Relaxed point defects in CuYTe2 (C2/m)

Each is one defect in a periodic cell, named by the atoms that it adds and removes. Nearby atoms may have rearranged, and its site needn't be the most stable one. Unless it was free, the lattice is the bulk crystal's, which may come from another functional.

Y in place of one Te atom (Cu12Te23Y13, charge +3), relaxed in r2SCAN+rVV10:
48
Lattice="4.3272 -6.4492 6.5064 4.3272 6.4492 6.5064 -11.2496 -6.4492 6.561" pbc="T T T"
Cu -0.146 0 2.674
Y 1.161 -2.239 4.748
Y 1.164 2.237 4.746
Y -6.534 -4.326 4.797
Te -4.33 -2.194 4.79
Te -0.916 -4.339 5.221
Te -0.857 -0.001 5.157
Te 1.787 2.076 7.746
Te 1.782 -2.076 7.751
Te -6.036 -4.339 7.886
Te 1.788 -6.447 7.968
Y -8.228 -6.449 8.248
Te 5.183 -4.267 8.244
Y -0.432 0.001 8.227
Te 5.186 4.269 8.243
Te -2.571 -6.45 8.285
Y -0.373 -4.293 8.286
Te -2.608 -2.159 8.295
Te 5.224 0.001 8.53
Cu -3.72 -8.586 9.174
Cu -3.72 -4.311 9.171
Cu 3.923 -2.219 9.2
Cu -3.718 0.001 9.205
Cu 3.921 2.224 9.201
Cu -6.913 -8.554 10.304
Cu -6.918 -4.36 10.309
Cu 1.185 -2.135 10.314
Cu 1.188 2.137 10.305
Cu 1.077 -6.45 10.469
Te -7.759 -10.743 11.319
Y -2.187 -6.448 11.313
Te -0.004 -4.257 11.3
Te -7.758 -2.158 11.321
Y -2.208 -2.121 11.304
Te 0.003 0.003 11.252
Y 5.597 0 11.516
Te -4.479 -8.547 11.69
Te -4.482 -4.353 11.687
Te 3.413 -2.114 11.724
Te -4.371 0.004 11.727
Y -6.7 -6.455 12.272
Te -1.694 -6.449 14.371
Te -1.707 -2.104 14.39
Y -3.795 -8.622 14.796
Y -3.795 -4.277 14.792
Te 1.718 -4.288 14.801
Y 3.956 -2.156 14.79
Cu -2.328 -6.453 16.889

Y in place of one Te atom (Cu12Te23Y13, charge +5), loosely relaxed in r2SCAN+rVV10:
48
Lattice="4.3272 -6.4492 6.5064 4.3272 6.4492 6.5064 -11.2496 -6.4492 6.561" pbc="T T T"
Cu -0.179 -0.002 1.953
Y 1.502 -2.287 4.743
Te -4.299 -2.185 4.655
Y 1.502 2.281 4.741
Y -6.486 -4.365 4.954
Te -0.819 -4.193 5.103
Y -3.38 -0.01 6.378
Te 1.862 -2.063 7.804
Te 1.857 2.065 7.801
Te 1.744 -6.449 7.851
Te -5.92 -4.306 7.915
Y -0.264 -4.169 8.043
Te 5.321 0.001 8.191
Te -2.401 -6.448 8.313
Te 5.273 -4.271 8.28
Te 5.271 4.264 8.28
Y -8.099 -6.455 8.362
Te -2.502 -2.079 8.372
Y -0.158 -0.001 8.569
Cu 4.17 -2.102 9.109
Cu 4.157 2.099 9.11
Cu -3.652 -8.565 9.172
Cu -3.661 -4.337 9.179
Cu -3.785 0.004 9.379
Cu 0.01 -6.454 9.789
Cu 1.261 -2.109 10.334
Cu 1.263 2.098 10.333
Cu -6.637 -8.588 10.411
Cu -6.637 -4.318 10.411
Te 0.04 -4.269 11.163
Y 5.615 0 11.232
Te -7.668 -10.813 11.278
Y -2.494 -6.451 11.319
Te -7.668 -2.091 11.275
Te -7.762 -6.452 11.38
Y -2.154 -2.092 11.466
Te 0.181 -0.005 11.46
Te 3.511 -2.26 11.606
Te -4.344 -8.733 11.67
Te -4.345 -4.167 11.677
Te -4.307 -0.005 11.839
Te -1.67 -6.454 14.336
Te -1.591 -2.15 14.423
Y 4.06 -2.282 14.546
Y -3.792 -8.647 14.745
Y -3.79 -4.256 14.747
Te 1.828 -4.379 14.863
Cu -2.111 -6.452 16.903

Y in place of one Te atom (Cu12Te23Y13, charge -1), loosely relaxed in r2SCAN+rVV10:
48
Lattice="4.3272 -6.4492 6.5064 4.3272 6.4492 6.5064 -11.2496 -6.4492 6.561" pbc="T T T"
Cu -0.034 0.001 2.754
Y 1.344 -2.058 4.7
Y 1.348 2.054 4.695
Y -6.606 -4.31 4.828
Te -4.377 -2.189 4.763
Te -0.881 -4.239 5.211
Te -0.945 -0.002 5.18
Te 1.815 -2.109 7.794
Te 1.814 2.103 7.786
Te -6.036 -4.296 7.864
Te 1.797 -6.445 7.962
Te -2.571 -6.455 8.247
Te 5.213 -4.29 8.177
Y -0.389 -0.002 8.201
Te 5.212 4.286 8.182
Y -0.363 -4.281 8.254
Te -2.597 -2.144 8.299
Te 5.213 -0.001 8.456
Y -8.108 -6.447 8.791
Cu -3.729 -8.605 9.142
Cu -3.725 -4.302 9.143
Cu 4.051 -2.248 9.209
Cu 4.04 2.246 9.206
Cu -3.757 -0.002 9.257
Cu 1.184 -2.142 10.346
Cu 1.194 2.149 10.338
Cu -7.011 -8.564 10.392
Cu 1.037 -6.446 10.445
Cu -7.01 -4.334 10.386
Te -0.03 0.004 11.237
Te -7.812 -10.848 11.277
Y -2.266 -6.449 11.28
Te -0.054 -4.257 11.277
Y -2.276 -2.134 11.336
Te -7.807 -2.05 11.273
Y 5.552 -0.004 11.468
Te -4.5 -8.55 11.656
Te -4.496 -4.345 11.658
Te 3.445 -2.215 11.716
Te -4.354 -0.001 11.806
Y -6.987 -6.445 12.121
Te -1.699 -6.447 14.313
Te -1.712 -2.146 14.372
Y -3.823 -8.617 14.773
Y -3.823 -4.281 14.777
Te 1.734 -4.31 14.804
Y 3.966 -2.167 14.756
Cu -2.211 -6.447 16.843

Y in place of one Te atom (Cu12Te23Y13, charge +2, atomic moments summing to 0.7 μB), relaxed in r2SCAN+rVV10:
48
Lattice="4.3272 -6.4492 6.5064 4.3272 6.4492 6.5064 -11.2496 -6.4492 6.561" pbc="T T T"
Cu -0.156 0 2.661
Y 1.204 2.234 4.749
Y -6.528 -4.32 4.831
Te -4.32 -2.177 4.791
Y 1.199 -2.237 4.754
Te -0.917 -4.326 5.221
Te -0.829 -0.001 5.16
Te 1.785 -2.102 7.783
Te 1.789 2.101 7.775
Te 1.787 -6.449 7.943
Te -6.03 -4.304 7.926
Te 5.198 -4.27 8.236
Y -0.404 0 8.241
Te 5.202 4.27 8.241
Te -2.565 -6.451 8.273
Y -8.183 -6.445 8.347
Y -0.368 -4.292 8.286
Te -2.591 -2.143 8.315
Te 5.195 0.001 8.464
Cu -3.7 -8.593 9.163
Cu -3.698 -4.305 9.16
Cu 3.97 -2.219 9.206
Cu -3.746 0.001 9.246
Cu 3.965 2.223 9.207
Cu -7.176 -8.506 10.284
Cu -7.156 -4.394 10.295
Cu 1.167 -2.138 10.334
Cu 1.168 2.141 10.324
Cu 1.11 -6.446 10.451
Te -7.774 -10.789 11.302
Y -2.198 -6.449 11.302
Te 0.004 -4.27 11.304
Te -7.769 -2.109 11.31
Y -2.202 -2.129 11.341
Te 0.005 0.002 11.271
Y 5.586 0 11.47
Te -4.45 -8.576 11.676
Te -4.456 -4.332 11.67
Te 3.416 -2.125 11.724
Te -4.35 0 11.775
Y -6.671 -6.458 12.124
Te -1.674 -6.446 14.349
Te -1.704 -2.141 14.435
Y -3.8 -8.589 14.781
Y -3.804 -4.31 14.773
Te 1.736 -4.305 14.819
Y 3.961 -2.159 14.788
Cu -2.253 -6.45 16.867

Y in place of one Te atom (Cu12Te23Y13, charge +4, atomic moments summing to 0.5 μB), relaxed in r2SCAN+rVV10:
48
Lattice="4.3272 -6.4492 6.5064 4.3272 6.4492 6.5064 -11.2496 -6.4492 6.561" pbc="T T T"
Cu -0.168 -0.001 1.949
Te -4.303 -2.185 4.653
Y 1.446 -2.263 4.766
Y 1.447 2.256 4.764
Y -6.492 -4.366 4.938
Te -0.841 -4.223 5.109
Y -3.175 -0.01 6.303
Te 1.751 -6.45 7.845
Te 1.877 -2.101 7.797
Te 1.876 2.098 7.794
Te -5.919 -4.309 7.919
Y -0.282 -4.169 8.046
Te 5.319 -0.002 8.2
Y -8.09 -6.453 8.343
Te -2.42 -6.448 8.322
Te 5.287 -4.263 8.273
Te 5.284 4.26 8.275
Te -2.526 -2.118 8.385
Y -0.178 -0.002 8.438
Cu 4.163 -2.103 9.122
Cu 4.157 2.101 9.121
Cu -3.662 -8.555 9.218
Cu -3.667 -4.342 9.224
Cu -3.758 0.007 9.356
Cu 0.017 -6.454 9.77
Cu 1.237 -2.104 10.309
Cu 1.238 2.098 10.307
Cu -6.635 -8.595 10.419
Cu -6.632 -4.312 10.419
Te 0.032 -4.273 11.163
Y 5.611 -0.003 11.238
Te -7.696 -10.8 11.304
Te -7.695 -2.105 11.299
Te -7.761 -6.453 11.368
Y -2.443 -6.452 11.354
Y -2.162 -2.094 11.444
Te 0.147 -0.004 11.399
Te 3.486 -2.234 11.615
Te -4.348 -8.708 11.718
Te -4.349 -4.198 11.724
Te -4.316 -0.005 11.821
Te -1.612 -6.451 14.341
Te -1.592 -2.146 14.427
Y 4.045 -2.282 14.549
Y -3.758 -8.629 14.766
Y -3.758 -4.277 14.768
Te 1.81 -4.333 14.886
Cu -2.141 -6.452 16.894

Y in place of one Cu atom (Cu11Te24Y13, charge +2), loosely relaxed in r2SCAN+rVV10:
48
Lattice="4.3272 -6.4492 6.5064 4.3272 6.4492 6.5064 -11.2496 -6.4492 6.561" pbc="T T T"
Y -0.436 0.002 2.383
Y -6.537 -4.3 4.841
Te -4.345 -2.146 4.774
Y 1.344 -2.245 4.864
Y 1.343 2.248 4.867
Te -0.911 -4.265 5.164
Te -0.885 -0.002 5.205
Te 1.332 -6.452 7.718
Te -5.973 -4.237 7.905
Te 1.737 -2.166 7.877
Te 1.737 2.168 7.876
Te 5.383 -4.146 8.243
Te 5.185 0.004 8.16
Te 5.378 4.152 8.239
Te -2.639 -6.453 8.267
Y -7.935 -6.449 8.292
Y -0.547 -4.191 8.276
Te -2.652 -2.093 8.309
Y -0.395 -0.001 8.332
Cu -3.694 -8.611 9.219
Cu -3.693 -4.295 9.219
Cu 4.034 -2.089 9.169
Cu 4.034 2.098 9.167
Cu -3.743 0 9.319
Cu -6.645 -8.616 10.43
Cu 1.12 -6.451 10.377
Cu -6.646 -4.283 10.433
Cu 1.103 -2.152 10.397
Cu 1.102 2.147 10.397
Y 5.491 0.003 11.137
Te -7.765 -10.81 11.301
Te -7.805 -6.449 11.306
Y -2.235 -6.45 11.284
Te -0.019 -4.306 11.281
Y -2.212 -2.151 11.349
Te -7.766 -2.087 11.301
Te 0.001 -0.001 11.324
Te -4.353 -8.603 11.727
Te -4.354 -4.298 11.726
Te 3.414 -2.183 11.67
Te -4.339 0 11.815
Te -1.596 -6.445 14.345
Te -1.644 -2.209 14.409
Y -3.718 -8.493 14.755
Y -3.719 -4.4 14.757
Te 1.673 -4.361 14.809
Y 3.778 -2.263 14.783
Cu -2.213 -6.45 16.869

Y in place of one Cu atom (Cu11Te24Y13, charge +1, atomic moments summing to 0.6 μB), loosely relaxed in r2SCAN+rVV10:
48
Lattice="4.3272 -6.4492 6.5064 4.3272 6.4492 6.5064 -11.2496 -6.4492 6.561" pbc="T T T"
Y -0.366 0.001 2.365
Y 1.335 -2.261 4.849
Te -4.345 -2.14 4.772
Y -6.548 -4.301 4.855
Y 1.332 2.266 4.851
Te -0.922 -4.276 5.182
Te -0.869 -0.004 5.206
Te 1.369 -6.454 7.723
Te -5.979 -4.253 7.909
Te 1.747 -2.163 7.879
Te 1.746 2.163 7.878
Te 5.382 -4.108 8.248
Te 5.174 0.005 8.171
Te 5.372 4.115 8.247
Te -2.621 -6.453 8.265
Y -8.05 -6.45 8.296
Y -0.522 -4.201 8.279
Te -2.631 -2.098 8.312
Y -0.381 0 8.325
Cu -3.697 -8.608 9.209
Cu -3.693 -4.294 9.207
Cu 4.052 -2.082 9.188
Cu 4.048 2.09 9.19
Cu -3.741 0.001 9.301
Cu -6.664 -8.611 10.426
Cu 1.141 -6.451 10.37
Cu -6.664 -4.293 10.43
Cu 1.096 -2.154 10.393
Cu 1.099 2.148 10.394
Y 5.501 0.001 11.136
Te -7.756 -10.811 11.31
Te -7.819 -6.451 11.316
Y -2.242 -6.45 11.286
Te -0.019 -4.313 11.282
Te -7.754 -2.09 11.313
Te -0.002 0 11.323
Y -2.219 -2.148 11.36
Te -4.357 -8.597 11.716
Te -4.354 -4.299 11.714
Te 3.402 -2.172 11.686
Te -4.345 -0.003 11.789
Te -1.599 -6.44 14.328
Te -1.651 -2.191 14.41
Y -3.739 -8.497 14.765
Y -3.743 -4.391 14.766
Te 1.693 -4.353 14.812
Y 3.803 -2.253 14.785
Cu -2.227 -6.454 16.848

Cu in place of one Te atom (Cu13Te23Y12, charge +1), relaxed in r2SCAN+rVV10:
48
Lattice="4.3272 -6.4492 6.5064 4.3272 6.4492 6.5064 -11.2496 -6.4492 6.561" pbc="T T T"
Cu -0.215 -0.003 2.688
Y -6.547 -4.277 4.828
Te -4.306 -2.151 4.799
Y 1.246 -2.17 4.814
Y 1.244 2.169 4.809
Te -0.872 -4.294 5.191
Te -0.84 0 5.2
Te 1.795 -2.125 7.849
Te 1.799 2.126 7.845
Te 1.795 -6.448 7.866
Te -6.021 -4.323 7.923
Te 5.192 0.001 8.219
Y -8.186 -6.45 8.28
Te -2.556 -6.454 8.294
Y -0.347 -4.306 8.285
Te 5.223 -4.294 8.296
Te -2.569 -2.157 8.31
Y -0.365 0 8.286
Te 5.228 4.29 8.3
Cu -3.695 -8.601 9.22
Cu -3.691 -4.306 9.217
Cu 4.092 -2.139 9.177
Cu -3.702 -0.002 9.215
Cu 4.088 2.141 9.181
Cu -6.69 -8.615 10.413
Cu 1.157 -6.444 10.394
Cu -6.691 -4.282 10.413
Cu 1.131 -2.142 10.378
Cu 1.137 2.144 10.374
Cu -7.605 -6.447 11.166
Te -7.76 -10.74 11.344
Y -2.202 -6.45 11.332
Te 0.014 -4.293 11.311
Te -7.762 -2.157 11.348
Y -2.221 -2.168 11.336
Te -0.004 0.004 11.312
Y 5.566 0.001 11.294
Te -4.398 -8.546 11.73
Te -4.401 -4.355 11.724
Te 3.456 -2.156 11.692
Te -4.354 0.001 11.74
Te -1.673 -6.45 14.4
Te -1.693 -2.12 14.429
Y -3.817 -8.599 14.806
Y -3.815 -4.301 14.805
Te 1.76 -4.296 14.816
Y 3.983 -2.145 14.788
Cu -2.334 -6.452 16.911

Cu in place of one Te atom (Cu13Te23Y12, charge -1), loosely relaxed in r2SCAN+rVV10:
48
Lattice="4.3272 -6.4492 6.5064 4.3272 6.4492 6.5064 -11.2496 -6.4492 6.561" pbc="T T T"
Cu -0.153 0.002 2.676
Te -4.324 -2.138 4.783
Y 1.382 -2.136 4.75
Y 1.361 2.158 4.761
Y -6.567 -4.277 4.878
Te -0.859 -4.257 5.188
Te -0.794 -0.006 5.182
Te 1.795 -6.445 7.869
Te -6.004 -4.27 7.935
Te 1.812 -2.13 7.853
Te 1.808 2.135 7.856
Te 5.238 -4.293 8.236
Te 5.177 0 8.194
Te 5.224 4.297 8.221
Te -2.548 -6.45 8.288
Y -0.335 -4.293 8.267
Te -2.546 -2.138 8.324
Y -0.338 -0.001 8.28
Y -8.079 -6.465 8.537
Cu -3.683 -8.605 9.206
Cu -3.687 -4.295 9.208
Cu 4.13 -2.164 9.191
Cu 4.145 2.166 9.188
Cu -3.711 0.003 9.262
Cu -6.982 -8.561 10.413
Cu 1.165 -6.447 10.391
Cu -6.941 -4.354 10.443
Cu 1.147 -2.141 10.388
Cu 1.142 2.149 10.385
Cu -7.713 -6.459 11.223
Te -7.786 -10.844 11.337
Y -2.255 -6.45 11.327
Te 0.002 -4.307 11.288
Te -7.792 -2.078 11.316
Te -0.008 0.003 11.307
Y 5.565 0.009 11.271
Y -2.241 -2.168 11.381
Te -4.439 -8.573 11.689
Te -4.437 -4.328 11.697
Te 3.464 -2.185 11.704
Te -4.32 -0.002 11.798
Te -1.667 -6.443 14.369
Te -1.663 -2.187 14.414
Y -3.826 -8.589 14.784
Y -3.825 -4.3 14.799
Te 1.789 -4.311 14.833
Y 3.996 -2.152 14.774
Cu -2.248 -6.463 16.883

Cu in place of one Te atom (Cu13Te23Y12, charge -3), loosely relaxed in r2SCAN+rVV10:
48
Lattice="4.3272 -6.4492 6.5064 4.3272 6.4492 6.5064 -11.2496 -6.4492 6.561" pbc="T T T"
Cu 0.77 -0.002 3.251
Y -6.589 -4.276 4.844
Y 1.379 -2.205 4.811
Te -4.358 -2.139 4.773
Y 1.379 2.202 4.804
Te -0.909 -4.292 5.194
Te -0.913 -0.001 5.207
Te -5.953 -4.231 7.837
Te 1.792 -6.444 7.881
Te 1.803 -2.129 7.883
Te 1.807 2.135 7.876
Te 5.19 -4.308 8.246
Y -0.364 0.003 8.224
Te 5.204 0.001 8.227
Te 5.189 4.31 8.245
Te -2.585 -6.451 8.283
Y -0.347 -4.323 8.252
Te -2.554 -2.142 8.295
Y -8.011 -6.446 8.438
Cu -3.689 -8.608 9.21
Cu -3.68 -4.287 9.205
Cu 4.156 -2.161 9.21
Cu -3.752 0.001 9.217
Cu 4.163 2.169 9.211
Cu -6.955 -8.479 10.389
Cu 1.147 -6.451 10.376
Cu -6.954 -4.425 10.38
Cu 1.116 -2.154 10.397
Cu 1.114 2.148 10.388
Cu -8.144 -6.451 11.015
Te -7.749 -10.829 11.329
Y -2.278 -6.45 11.328
Te -0.034 -4.311 11.28
Te -7.748 -2.076 11.313
Te -0.051 0.001 11.267
Y 5.589 0 11.313
Y -2.261 -2.175 11.354
Te -4.446 -8.564 11.687
Te -4.441 -4.334 11.681
Te 3.422 -2.159 11.702
Te -4.328 -0.005 11.762
Te -1.627 -2.214 14.349
Te -1.705 -6.449 14.357
Y -3.853 -8.668 14.811
Te 1.768 -4.305 14.801
Y -3.854 -4.232 14.822
Y 3.981 -2.125 14.758
Cu -2.265 -6.451 16.865

Cu in place of one Te atom (Cu13Te23Y12, charge -2, atomic moments summing to 0.6 μB), loosely relaxed in r2SCAN+rVV10:
48
Lattice="4.3272 -6.4492 6.5064 4.3272 6.4492 6.5064 -11.2496 -6.4492 6.561" pbc="T T T"
Cu 0.795 0.005 3.274
Y -6.584 -4.278 4.826
Y 1.328 -2.209 4.831
Te -4.351 -2.147 4.776
Y 1.321 2.216 4.829
Te -0.906 -4.312 5.196
Te -0.928 -0.004 5.205
Te 1.809 -6.447 7.879
Te -5.983 -4.251 7.861
Te 1.799 -2.132 7.881
Te 1.801 2.132 7.877
Y -0.371 0.001 8.227
Te 5.194 0.002 8.237
Te -2.591 -6.453 8.276
Y -0.347 -4.331 8.259
Te 5.193 -4.301 8.263
Te -2.567 -2.148 8.288
Te 5.19 4.308 8.267
Y -8.054 -6.451 8.375
Cu -3.692 -8.608 9.206
Cu -3.684 -4.291 9.202
Cu 4.148 -2.156 9.21
Cu -3.748 -0.001 9.212
Cu 4.147 2.163 9.211
Cu -6.853 -8.457 10.404
Cu 1.142 -6.448 10.377
Cu -6.84 -4.441 10.398
Cu 1.107 -2.152 10.392
Cu 1.113 2.147 10.386
Cu -8.138 -6.448 11.014
Te -7.737 -10.776 11.288
Y -2.256 -6.452 11.321
Te -0.027 -4.306 11.29
Y -2.254 -2.169 11.335
Te -7.738 -2.13 11.291
Te -0.047 0 11.274
Y 5.596 0.002 11.326
Te -4.432 -8.56 11.69
Te -4.429 -4.342 11.685
Te 3.418 -2.137 11.698
Te -4.345 -0.001 11.754
Te -1.705 -6.448 14.365
Te -1.657 -2.199 14.367
Y -3.857 -8.643 14.792
Y -3.858 -4.256 14.796
Te 1.757 -4.302 14.796
Y 3.979 -2.119 14.76
Cu -2.291 -6.455 16.885

Cu in place of one Y atom (Cu13Te24Y11, charge -2), relaxed in r2SCAN+rVV10:
48
Lattice="4.3272 -6.4492 6.5064 4.3272 6.4492 6.5064 -11.2496 -6.4492 6.561" pbc="T T T"
Cu -0.302 0.005 2.654
Y 1.235 -2.13 4.7
Y 1.237 2.132 4.702
Y -6.622 -4.336 4.796
Te -4.391 -2.153 4.76
Te -0.913 -4.297 5.157
Te -0.921 0.002 5.175
Te 1.728 -6.446 7.843
Te 1.743 -2.155 7.842
Te 1.742 2.162 7.843
Te -6.067 -4.328 7.855
Y -0.404 -4.284 8.229
Y -0.373 0.002 8.24
Te -2.595 -6.448 8.261
Te 5.253 -4.345 8.254
Te -2.592 -2.125 8.264
Te 5.194 0 8.292
Te 5.258 4.354 8.256
Cu -3.768 -8.619 9.12
Cu -6.861 -6.447 9.068
Cu -3.774 -4.274 9.119
Cu 4.094 -2.229 9.124
Cu 4.098 2.236 9.112
Cu -3.812 0.006 9.224
Cu -6.762 -8.593 10.402
Cu 1.095 -6.446 10.37
Cu -6.765 -4.311 10.398
Cu 1.096 -2.148 10.357
Cu 1.09 2.156 10.358
Te -7.819 -10.761 11.289
Y -2.273 -6.448 11.283
Te -0.063 -4.29 11.262
Te -7.819 -2.137 11.287
Y -2.295 -2.112 11.305
Te -0.038 0.003 11.276
Y 5.546 0.002 11.277
Te -7.844 -6.45 11.477
Te -4.39 -8.605 11.667
Te -4.388 -4.299 11.666
Te 3.415 -2.151 11.671
Te -4.371 0.001 11.742
Te -1.752 -6.445 14.334
Te -1.737 -2.12 14.364
Y 3.925 -2.16 14.739
Y -3.89 -8.639 14.763
Y -3.891 -4.258 14.761
Te 1.738 -4.318 14.766
Cu -2.287 -6.446 16.877

Cu in place of one Y atom (Cu13Te24Y11, charge -1, atomic moments summing to 0.8 μB), relaxed in r2SCAN+rVV10:
48
Lattice="4.3272 -6.4492 6.5064 4.3272 6.4492 6.5064 -11.2496 -6.4492 6.561" pbc="T T T"
Cu -0.308 0.004 2.659
Y 1.215 -2.136 4.717
Y 1.216 2.142 4.717
Y -6.61 -4.336 4.763
Te -4.381 -2.157 4.755
Te -0.916 -4.297 5.156
Te -0.924 0.005 5.173
Te 1.73 -6.447 7.846
Te 1.745 -2.152 7.839
Te 1.747 2.155 7.83
Te -6.063 -4.352 7.867
Y -0.405 -4.282 8.23
Te -2.617 -2.128 8.247
Y -0.384 0.003 8.234
Te -2.598 -6.451 8.254
Te 5.265 -4.356 8.259
Te 5.177 0.002 8.299
Te 5.264 4.36 8.262
Cu -3.762 -8.616 9.127
Cu -6.852 -6.448 9.075
Cu -3.762 -4.281 9.127
Cu 4.088 -2.243 9.116
Cu 4.089 2.247 9.116
Cu -3.807 0.007 9.235
Cu 1.095 -2.146 10.35
Cu 1.099 2.155 10.346
Cu -6.764 -8.601 10.393
Cu 1.095 -6.444 10.369
Cu -6.769 -4.308 10.393
Te -7.81 -10.758 11.294
Y -2.261 -6.451 11.28
Te -0.058 -4.284 11.267
Te -7.806 -2.136 11.295
Y -2.286 -2.109 11.275
Te -0.03 0.007 11.273
Y 5.538 0.002 11.297
Te -7.8 -6.45 11.473
Te -4.384 -8.606 11.673
Te -4.383 -4.292 11.671
Te 3.411 -2.149 11.662
Te -4.362 0.005 11.757
Te -1.75 -6.448 14.346
Te -1.734 -2.098 14.372
Y 3.926 -2.163 14.734
Y -3.922 -8.627 14.762
Y -3.923 -4.272 14.762
Te 1.719 -4.318 14.752
Cu -2.283 -6.447 16.883

One interstitial Cu atom (Cu25Te48Y24, charge +1), loosely relaxed in r2SCAN+rVV10:
97
Lattice="6.9223 0 -13.0674 3.4612 12.8983 -6.5337 15.5768 0 -0.0546" pbc="T T T"
Te 15.629 10.721 -18.263
Y 21.256 10.752 -17.894
Te 11.24 10.715 -17.829
Y 13.477 12.798 -17.798
Cu 10.117 8.571 -16.911
Cu 17.928 10.748 -16.936
Cu 10.121 12.855 -16.924
Cu 14.98 6.463 -15.764
Cu 22.75 8.6 -15.781
Cu 14.979 10.742 -15.741
Te 13.868 4.305 -14.86
Te 21.629 6.449 -14.861
Te 21.632 10.75 -14.863
Y 19.404 4.305 -14.834
Y 11.651 6.456 -14.795
Te 13.844 8.597 -14.837
Y 19.41 8.6 -14.83
Y 11.605 10.732 -14.791
Te 13.847 12.886 -14.808
Te 9.451 4.333 -14.422
Te 17.263 6.453 -14.429
Te 9.476 8.574 -14.394
Te 17.268 10.745 -14.42
Cu 9.538 2.15 -13.09
Te 19.941 -0.001 -11.769
Te 12.056 2.151 -11.776
Te 19.94 4.302 -11.768
Te 19.944 8.597 -11.763
Te 12.168 6.48 -11.729
Te 12.17 10.745 -11.746
Y 17.798 2.149 -11.366
Y 17.794 6.448 -11.362
Y 17.805 10.747 -11.36
Y 10.038 12.89 -11.364
Te 15.556 0.008 -11.334
Te 7.742 2.152 -11.258
Te 15.557 4.293 -11.334
Y 10.016 4.402 -11.265
Te 7.78 6.486 -11.294
Y 10.019 8.618 -11.339
Te 15.58 8.603 -11.329
Te 7.797 10.767 -11.287
Cu 14.432 2.151 -10.415
Cu 6.659 4.345 -10.389
Cu 14.468 6.455 -10.404
Cu 6.656 8.629 -10.377
Cu 14.463 10.749 -10.41
Cu 19.288 -0.001 -9.25
Cu 19.287 4.294 -9.25
Cu 19.264 12.895 -9.266
Cu 11.497 2.148 -9.224
Cu 11.518 6.456 -9.208
Cu 19.291 8.595 -9.247
Cu 11.522 10.735 -9.231
Y 15.941 -0.001 -8.302
Te 18.162 2.147 -8.339
Te 10.387 4.308 -8.276
Y 15.941 4.299 -8.301
Te 18.173 6.443 -8.331
Y 8.146 6.466 -8.257
Te 10.385 8.602 -8.305
Y 15.95 8.596 -8.297
Y 8.189 10.742 -8.26
Te 18.167 10.744 -8.329
Te 10.405 12.89 -8.327
Y 15.942 12.892 -8.3
Y 8.175 2.15 -8.236
Te 6.021 0.001 -7.877
Te 13.791 2.148 -7.904
Te 6.021 4.298 -7.876
Te 13.806 6.451 -7.888
Te 6.017 8.621 -7.86
Te 13.805 10.743 -7.893
Te 5.988 12.865 -7.888
Te 16.486 0.002 -5.239
Te 8.714 2.151 -5.208
Te 16.485 4.296 -5.236
Te 8.709 6.456 -5.211
Te 16.482 8.602 -5.229
Te 12.121 -0.001 -4.795
Y 14.336 2.15 -4.837
Te 4.35 2.154 -4.837
Y 6.578 4.31 -4.829
Te 12.118 4.303 -4.796
Te 4.336 6.435 -4.756
Y 14.343 6.45 -4.826
Y 6.558 8.583 -4.805
Te 12.119 8.602 -4.795
Cu 3.217 0.037 -3.87
Cu 11.008 2.151 -3.878
Cu 3.217 4.267 -3.869
Cu 11.003 6.454 -3.877
Cu 8.072 2.148 -2.692
Cu 15.803 4.298 -2.73
Y 4.81 2.15 -1.858
Te 14.7 2.147 -1.801
Te 10.35 2.152 -1.36
